Relaxed surfaces of NiAs2O6 (P-31m)

Miller indices refer to the conventional cell with roughly a = 4.8 Å, c = 4.5 Å. A slab's termination, or an adsorbate's site, needn't be the most stable one. Unless it was free, the lattice is the bulk crystal's, which may come from another functional.

A (10-12) slab with H2O added as an adsorbate (32 As, 2 H, 16 Ni and 97 O atoms, net moment 2 μB), relaxed in r2SCAN+U with the first 44 atoms held:
147
Lattice="9.5486 0 0 0 18.7797 0 0 0 21.6295" pbc="T T F"
O 2.794 8.207 5.674
O 7.568 8.207 5.674
O 2.795 17.597 5.674
O 7.569 17.597 5.674
O 2.017 1.796 5.928
O 6.791 1.796 5.928
O 2.017 11.186 5.928
O 6.79 11.186 5.928
O 0.861 6.509 6.319
O 5.636 6.509 6.319
O 0.862 15.899 6.32
O 5.636 15.899 6.32
As 2.688 0.38 6.517
As 7.462 0.379 6.517
As 2.688 9.769 6.517
As 7.462 9.769 6.517
Ni 2.373 3.559 6.805
Ni 7.147 3.559 6.806
O 3.228 5.508 6.772
O 8.003 5.508 6.772
Ni 2.374 12.949 6.806
Ni 7.147 12.947 6.806
O 3.229 14.898 6.773
O 8.003 14.899 6.773
O 4.198 0.711 7.082
O 8.972 0.711 7.081
As 2.317 7.153 7.126
As 7.092 7.152 7.126
O 4.198 10.1 7.082
O 8.972 10.1 7.082
As 2.318 16.543 7.126
As 7.092 16.542 7.126
O 0.609 4.105 7.541
O 5.384 4.105 7.541
O 0.61 13.495 7.542
O 5.384 13.495 7.542
As 4.746 5.899 7.75
O 1.715 8.855 7.704
O 6.49 8.855 7.704
O 1.716 18.245 7.704
O 6.49 18.245 7.704
As 9.521 5.9 7.75
As 4.747 15.29 7.751
As 9.521 15.29 7.751
O 3.864 7.442 8.096
O 8.637 7.442 8.096
O 3.863 16.832 8.097
O 8.639 16.833 8.094
O 3.237 2.839 8.427
O 8.013 2.84 8.446
O 3.232 12.23 8.428
O 8.007 12.23 8.428
O 1.497 6.445 8.628
O 6.272 6.443 8.627
O 1.497 15.832 8.629
O 6.271 15.832 8.628
Ni 4.808 18.724 8.749
Ni 0.037 9.338 8.751
Ni 4.81 9.335 8.751
Ni 0.034 18.725 8.751
O 0.891 1.864 9.006
O 5.671 1.866 9.012
O 0.889 11.256 9.011
O 5.662 11.256 9.009
As 0.012 3.47 9.171
As 4.786 3.469 9.158
As 0.006 12.862 9.155
As 4.78 12.862 9.155
O 4.092 5.14 9.291
O 8.868 5.142 9.298
O 4.088 14.531 9.29
O 8.863 14.531 9.29
O 3.078 0.597 9.823
O 7.834 0.6 9.834
O 3.071 10.005 9.842
O 7.838 10.006 9.837
As 2.381 2.272 9.971
As 7.159 2.277 9.989
As 2.377 11.675 9.974
As 7.15 11.675 9.972
O 1.501 3.886 10.123
O 6.272 3.886 10.131
O 1.494 13.28 10.119
O 6.268 13.279 10.119
Ni 2.342 5.808 10.38
Ni 7.122 5.806 10.374
Ni 2.342 15.192 10.379
Ni 7.116 15.195 10.382
O 0.887 8.716 10.502
O 5.656 8.701 10.502
O 0.883 18.073 10.498
O 5.637 18.072 10.495
O 3.93 2.909 10.699
O 8.708 2.899 10.734
O 3.925 12.306 10.701
O 8.699 12.305 10.701
O 3.291 7.704 11.04
O 8.069 7.715 11.029
O 8.048 17.054 10.997
O 3.27 17.083 11.051
O 0.667 6.316 11.434
O 5.441 6.288 11.423
As 7.179 9.248 11.376
As 2.414 9.251 11.382
O 0.663 15.669 11.429
O 5.423 15.664 11.431
As 2.403 18.644 11.367
As 7.166 18.601 11.359
O 1.786 1.633 11.567
O 6.541 1.624 11.589
O 1.777 11.046 11.59
O 6.543 11.04 11.587
As 0.063 8.017 12.001
As 4.839 7.991 12.005
As 0.039 17.367 11.981
As 4.821 17.366 12.007
O 2.958 5.043 12.05
O 7.733 5.061 12.053
O 2.945 14.421 12.054
O 7.725 14.421 12.054
O 8.668 0.184 12.333
Ni 4.791 2.189 12.312
Ni 0.008 11.584 12.324
Ni 4.78 11.58 12.325
O 3.92 0.235 12.365
Ni 9.492 2.237 12.425
O 3.932 9.637 12.361
O 8.699 9.651 12.354
As 4.471 5.373 12.609
As 9.235 5.419 12.623
As 4.454 14.752 12.62
As 9.235 14.755 12.616
O 6.296 8.635 12.81
O 1.52 8.655 12.812
O 1.494 18.041 12.815
O 6.284 17.994 12.799
O 0.381 4.038 13.243
O 5.133 3.952 13.205
O 0.363 13.343 13.21
O 5.129 13.338 13.212
O 9.123 16.322 13.448
O 4.367 6.933 13.457
O 9.12 6.984 13.454
O 4.345 16.313 13.464
H 1.003 0.697 13.98
O 0.548 1.548 14.155
H 1.174 2.162 14.556

A (10-12) slab with H2O added as an adsorbate (32 As, 2 H, 16 Ni and 97 O atoms), relaxed in r2SCAN+U with the first 44 atoms held:
147
Lattice="9.5486 0 0 0 18.7797 0 0 0 21.6295" pbc="T T F"
O 2.794 8.207 5.674
O 7.568 8.207 5.674
O 2.795 17.597 5.674
O 7.569 17.597 5.674
O 2.017 1.796 5.928
O 6.791 1.796 5.928
O 2.017 11.186 5.928
O 6.79 11.186 5.928
O 0.861 6.509 6.319
O 5.636 6.509 6.319
O 0.862 15.899 6.32
O 5.636 15.899 6.32
As 2.688 0.38 6.517
As 7.462 0.379 6.517
As 2.688 9.769 6.517
As 7.462 9.769 6.517
Ni 2.373 3.559 6.805
Ni 7.147 3.559 6.806
O 3.228 5.508 6.772
O 8.003 5.508 6.772
Ni 2.374 12.949 6.806
Ni 7.147 12.947 6.806
O 3.229 14.898 6.773
O 8.003 14.899 6.773
O 4.198 0.711 7.082
O 8.972 0.711 7.081
As 2.317 7.153 7.126
As 7.092 7.152 7.126
O 4.198 10.1 7.082
O 8.972 10.1 7.082
As 2.318 16.543 7.126
As 7.092 16.542 7.126
O 0.609 4.105 7.541
O 5.384 4.105 7.541
O 0.61 13.495 7.542
O 5.384 13.495 7.542
As 4.746 5.899 7.75
O 1.715 8.855 7.704
O 6.49 8.855 7.704
O 1.716 18.245 7.704
O 6.49 18.245 7.704
As 9.521 5.9 7.75
As 4.747 15.29 7.751
As 9.521 15.29 7.751
O 3.864 7.442 8.096
O 8.638 7.443 8.095
O 3.863 16.832 8.097
O 8.639 16.833 8.094
O 3.237 2.839 8.428
O 8.008 2.84 8.438
O 3.232 12.23 8.428
O 8.007 12.23 8.427
O 1.497 6.445 8.629
O 6.272 6.442 8.628
O 1.497 15.832 8.629
O 6.271 15.832 8.628
Ni 4.809 18.725 8.749
Ni 0.037 9.337 8.75
Ni 4.811 9.334 8.751
Ni 0.034 18.725 8.75
O 0.891 1.865 9.005
O 5.669 1.865 9.016
O 0.889 11.256 9.01
O 5.662 11.256 9.009
As 0.005 3.47 9.169
As 4.787 3.469 9.158
As 0.006 12.861 9.155
As 4.78 12.861 9.155
O 4.092 5.14 9.291
O 8.867 5.144 9.296
O 4.088 14.531 9.29
O 8.863 14.531 9.29
O 3.068 0.603 9.833
O 7.835 0.598 9.834
O 3.072 10.005 9.841
O 7.839 10.005 9.836
As 2.377 2.279 9.969
As 7.163 2.278 9.988
As 2.377 11.674 9.973
As 7.15 11.674 9.972
O 1.499 3.888 10.122
O 6.272 3.885 10.132
O 1.494 13.279 10.119
O 6.268 13.279 10.119
Ni 2.343 5.809 10.38
Ni 7.128 5.804 10.379
Ni 2.342 15.19 10.377
Ni 7.116 15.194 10.381
O 0.889 8.716 10.502
O 5.657 8.7 10.502
O 0.882 18.073 10.502
O 5.637 18.076 10.496
O 3.926 2.909 10.701
O 8.711 2.897 10.721
O 3.926 12.306 10.701
O 8.699 12.304 10.701
O 3.293 7.703 11.04
O 8.071 7.714 11.028
O 3.273 17.083 11.046
O 8.047 17.052 11
O 0.672 6.317 11.438
O 5.446 6.288 11.426
As 7.181 9.247 11.375
As 2.415 9.251 11.382
O 0.662 15.666 11.429
O 5.424 15.665 11.43
As 2.401 18.637 11.371
As 7.17 18.602 11.361
O 1.775 1.64 11.575
O 6.547 1.625 11.591
O 1.778 11.045 11.59
O 6.544 11.039 11.587
O 2.963 5.042 12.048
As 0.065 8.016 12.002
As 4.841 7.991 12.005
As 0.038 17.361 11.984
As 4.822 17.366 12.005
O 7.748 5.055 12.055
O 2.945 14.423 12.053
O 7.724 14.418 12.054
O 8.673 0.177 12.339
Ni 4.795 2.191 12.311
Ni 0.008 11.58 12.322
Ni 4.781 11.579 12.324
O 3.915 0.236 12.365
Ni 0.021 2.206 12.431
O 3.933 9.638 12.36
O 8.7 9.651 12.353
As 4.473 5.373 12.609
As 9.247 5.418 12.633
As 9.234 14.75 12.616
As 4.455 14.752 12.618
O 6.297 8.636 12.81
O 1.521 8.656 12.812
O 1.498 18.028 12.815
O 6.282 17.997 12.8
O 5.135 3.952 13.205
O 0.363 13.339 13.21
O 5.129 13.339 13.211
O 0.397 4.05 13.266
O 4.367 6.933 13.457
O 9.121 6.988 13.454
O 4.345 16.314 13.462
O 9.123 16.315 13.45
H 1.046 0.66 14.073
O 0.599 1.517 14.216
H 1.212 2.123 14.648

A (10-12) slab with NH3 added as an adsorbate (32 As, 3 H, 1 N, 16 Ni and 96 O atoms), relaxed in r2SCAN+U with the first 44 atoms held:
148
Lattice="9.5486 0 0 0 18.7797 0 0 0 21.6295" pbc="T T F"
O 2.794 8.207 5.674
O 7.568 8.207 5.674
O 2.795 17.597 5.674
O 7.569 17.597 5.674
O 2.017 1.796 5.928
O 6.791 1.796 5.928
O 2.017 11.186 5.928
O 6.79 11.186 5.928
O 0.861 6.509 6.319
O 5.636 6.509 6.319
O 0.862 15.899 6.32
O 5.636 15.899 6.32
As 2.688 0.38 6.517
As 7.462 0.379 6.517
As 2.688 9.769 6.517
As 7.462 9.769 6.517
Ni 2.373 3.559 6.805
Ni 7.147 3.559 6.806
O 3.228 5.508 6.772
O 8.003 5.508 6.772
Ni 2.374 12.949 6.806
Ni 7.147 12.947 6.806
O 3.229 14.898 6.773
O 8.003 14.899 6.773
O 4.198 0.711 7.082
O 8.972 0.711 7.081
As 2.317 7.153 7.126
As 7.092 7.152 7.126
O 4.198 10.1 7.082
O 8.972 10.1 7.082
As 2.318 16.543 7.126
As 7.092 16.542 7.126
O 0.609 4.105 7.541
O 5.384 4.105 7.541
O 0.61 13.495 7.542
O 5.384 13.495 7.542
As 4.746 5.899 7.75
O 1.715 8.855 7.704
O 6.49 8.855 7.704
O 1.716 18.245 7.704
O 6.49 18.245 7.704
As 9.521 5.9 7.75
As 4.747 15.29 7.751
As 9.521 15.29 7.751
O 3.863 7.442 8.095
O 8.638 7.442 8.092
O 3.864 16.833 8.097
O 8.638 16.833 8.096
O 3.232 2.84 8.426
O 8.007 2.84 8.425
O 3.236 12.228 8.432
O 8.008 12.23 8.443
O 1.497 6.441 8.628
O 6.27 6.441 8.627
O 1.498 15.836 8.63
O 6.273 15.833 8.628
Ni 4.808 9.335 8.75
Ni 0.038 18.729 8.749
Ni 4.811 18.725 8.75
Ni 0.033 9.336 8.75
O 0.89 1.867 9.009
O 5.661 1.867 9.007
O 0.89 11.255 9.009
O 5.671 11.253 9.022
As 0.006 3.472 9.153
As 4.78 3.472 9.154
As 0.005 12.86 9.174
As 4.788 12.857 9.16
O 4.088 5.141 9.289
O 8.862 5.14 9.288
O 4.093 14.529 9.293
O 8.868 14.535 9.298
O 3.075 0.618 9.841
O 7.837 0.618 9.834
O 3.066 9.992 9.834
O 7.838 9.986 9.842
As 2.378 2.287 9.971
As 7.15 2.286 9.969
As 2.375 11.666 9.975
As 7.166 11.667 9.996
O 1.494 3.891 10.116
O 6.268 3.89 10.117
O 1.499 13.278 10.128
O 6.273 13.274 10.137
Ni 2.342 5.801 10.376
Ni 7.116 5.802 10.381
Ni 2.341 15.2 10.38
Ni 7.126 15.195 10.375
O 0.874 8.682 10.493
O 5.638 8.684 10.496
O 0.891 18.116 10.5
O 5.655 18.092 10.501
O 3.926 2.919 10.699
O 8.699 2.915 10.698
O 3.925 12.299 10.703
O 8.717 12.286 10.727
O 3.276 7.688 11.03
O 8.043 7.651 10.995
O 3.292 17.096 11.044
O 8.071 17.113 11.025
O 0.655 6.264 11.423
O 5.423 6.271 11.429
As 2.395 9.238 11.367
As 7.171 9.203 11.363
O 0.672 15.723 11.439
O 5.444 15.679 11.423
As 2.418 18.647 11.381
As 7.178 18.642 11.372
O 1.781 1.661 11.589
O 6.542 1.652 11.584
O 1.777 11.024 11.583
O 6.549 11.011 11.599
As 0.039 7.961 11.978
As 4.818 7.972 12
O 2.962 14.434 12.049
As 0.064 17.424 11.997
As 4.842 17.381 12.005
O 2.941 5.03 12.053
O 7.719 5.02 12.055
O 7.745 14.457 12.055
Ni 0.008 2.19 12.32
Ni 4.779 2.191 12.323
Ni 4.791 11.574 12.307
O 3.936 0.252 12.361
O 8.698 0.272 12.35
O 8.668 9.542 12.351
O 3.912 9.616 12.362
Ni 0.038 11.619 12.467
As 4.451 5.36 12.617
As 9.231 5.351 12.614
As 4.474 14.763 12.607
As 9.24 14.835 12.634
O 1.504 8.605 12.799
O 6.277 8.6 12.801
O 6.298 18.027 12.808
O 1.521 18.06 12.811
O 0.361 3.942 13.212
O 5.124 3.948 13.214
O 5.135 13.34 13.203
O 0.392 13.484 13.292
O 9.125 6.914 13.448
O 9.111 16.405 13.45
O 4.338 6.921 13.46
O 4.371 16.322 13.459
H 1.082 10.1 14.194
N 0.557 10.968 14.291
H 1.118 11.671 14.758
H 9.3 10.771 14.875

A (10-12) slab (32 As, 16 Ni and 96 O atoms), relaxed in r2SCAN+U with the first 44 atoms held:
144
Lattice="9.5486 0 0 0 18.7797 0 0 0 21.6295" pbc="T T F"
O 2.794 8.207 5.674
O 7.568 8.207 5.674
O 2.795 17.597 5.674
O 7.569 17.597 5.674
O 2.017 1.796 5.928
O 6.791 1.796 5.928
O 2.017 11.186 5.928
O 6.79 11.186 5.928
O 0.861 6.509 6.319
O 5.636 6.509 6.319
O 0.862 15.899 6.32
O 5.636 15.899 6.32
As 2.688 0.38 6.517
As 7.462 0.379 6.517
As 2.688 9.769 6.517
As 7.462 9.769 6.517
Ni 2.373 3.559 6.805
Ni 7.147 3.559 6.806
O 3.228 5.508 6.772
O 8.003 5.508 6.772
Ni 2.374 12.949 6.806
Ni 7.147 12.947 6.806
O 3.229 14.898 6.773
O 8.003 14.899 6.773
O 4.198 0.711 7.082
O 8.972 0.711 7.081
As 2.317 7.153 7.126
As 7.092 7.152 7.126
O 4.198 10.1 7.082
O 8.972 10.1 7.082
As 2.318 16.543 7.126
As 7.092 16.542 7.126
O 0.609 4.105 7.541
O 5.384 4.105 7.541
O 0.61 13.495 7.542
O 5.384 13.495 7.542
As 4.746 5.899 7.75
O 1.715 8.855 7.704
O 6.49 8.855 7.704
O 1.716 18.245 7.704
O 6.49 18.245 7.704
As 9.521 5.9 7.75
As 4.747 15.29 7.751
As 9.521 15.29 7.751
O 3.863 7.442 8.095
O 8.638 7.442 8.095
O 3.864 16.832 8.096
O 8.638 16.833 8.097
O 3.232 2.839 8.429
O 8.006 2.839 8.429
O 3.232 12.229 8.43
O 8.006 12.229 8.43
O 1.497 6.443 8.628
O 6.271 6.443 8.628
O 1.498 15.833 8.628
O 6.272 15.833 8.628
Ni 0.036 9.334 8.753
Ni 4.81 9.334 8.753
Ni 0.036 18.724 8.753
Ni 4.81 18.724 8.753
O 0.888 1.864 9.011
O 5.662 1.864 9.011
O 0.888 11.253 9.011
O 5.662 11.253 9.011
As 0.005 3.471 9.157
As 4.78 3.47 9.157
As 0.006 12.86 9.157
As 4.78 12.86 9.157
O 4.089 5.141 9.29
O 8.863 5.141 9.29
O 4.089 14.531 9.291
O 8.864 14.531 9.291
O 3.067 0.609 9.842
O 7.841 0.61 9.842
O 3.067 9.999 9.842
O 7.841 9.999 9.841
As 2.376 2.28 9.975
As 7.15 2.28 9.975
As 2.376 11.67 9.976
As 7.15 11.67 9.976
O 1.494 3.887 10.121
O 6.268 3.887 10.121
O 1.494 13.277 10.122
O 6.268 13.277 10.122
Ni 2.345 5.805 10.379
Ni 7.12 5.807 10.38
Ni 2.346 15.196 10.38
Ni 7.12 15.196 10.38
O 0.884 8.697 10.504
O 5.658 8.697 10.504
O 0.884 18.087 10.504
O 5.659 18.087 10.504
O 3.924 2.911 10.703
O 8.698 2.912 10.703
O 3.924 12.301 10.703
O 8.699 12.301 10.703
O 3.292 7.698 11.036
O 8.067 7.697 11.035
O 3.293 17.087 11.036
O 8.067 17.088 11.036
O 0.666 6.284 11.428
O 5.441 6.285 11.428
As 2.409 9.24 11.381
As 7.183 9.24 11.381
O 0.666 15.674 11.429
O 5.441 15.675 11.428
As 2.409 18.63 11.382
As 7.183 18.63 11.381
O 1.772 1.645 11.59
O 6.546 1.646 11.591
O 1.772 11.035 11.591
O 6.547 11.035 11.591
As 0.064 7.988 12.006
As 4.838 7.988 12.006
As 0.064 17.378 12.007
As 4.838 17.378 12.006
O 2.958 5.04 12.05
O 7.732 5.04 12.051
O 2.959 14.43 12.052
O 7.732 14.43 12.051
Ni 0.008 2.192 12.326
Ni 4.783 2.192 12.326
Ni 0.009 11.583 12.326
Ni 4.783 11.582 12.326
O 3.927 0.242 12.359
O 8.702 0.242 12.359
O 3.928 9.631 12.359
O 8.702 9.631 12.359
As 4.468 5.371 12.615
As 9.242 5.371 12.615
As 4.469 14.761 12.615
As 9.242 14.761 12.616
O 1.52 8.631 12.813
O 6.294 8.631 12.812
O 1.52 18.021 12.813
O 6.294 18.021 12.813
O 0.365 3.954 13.204
O 5.14 3.954 13.204
O 0.364 13.344 13.205
O 5.141 13.344 13.204
O 4.361 6.933 13.458
O 9.135 6.933 13.458
O 4.363 16.323 13.458
O 9.135 16.323 13.458
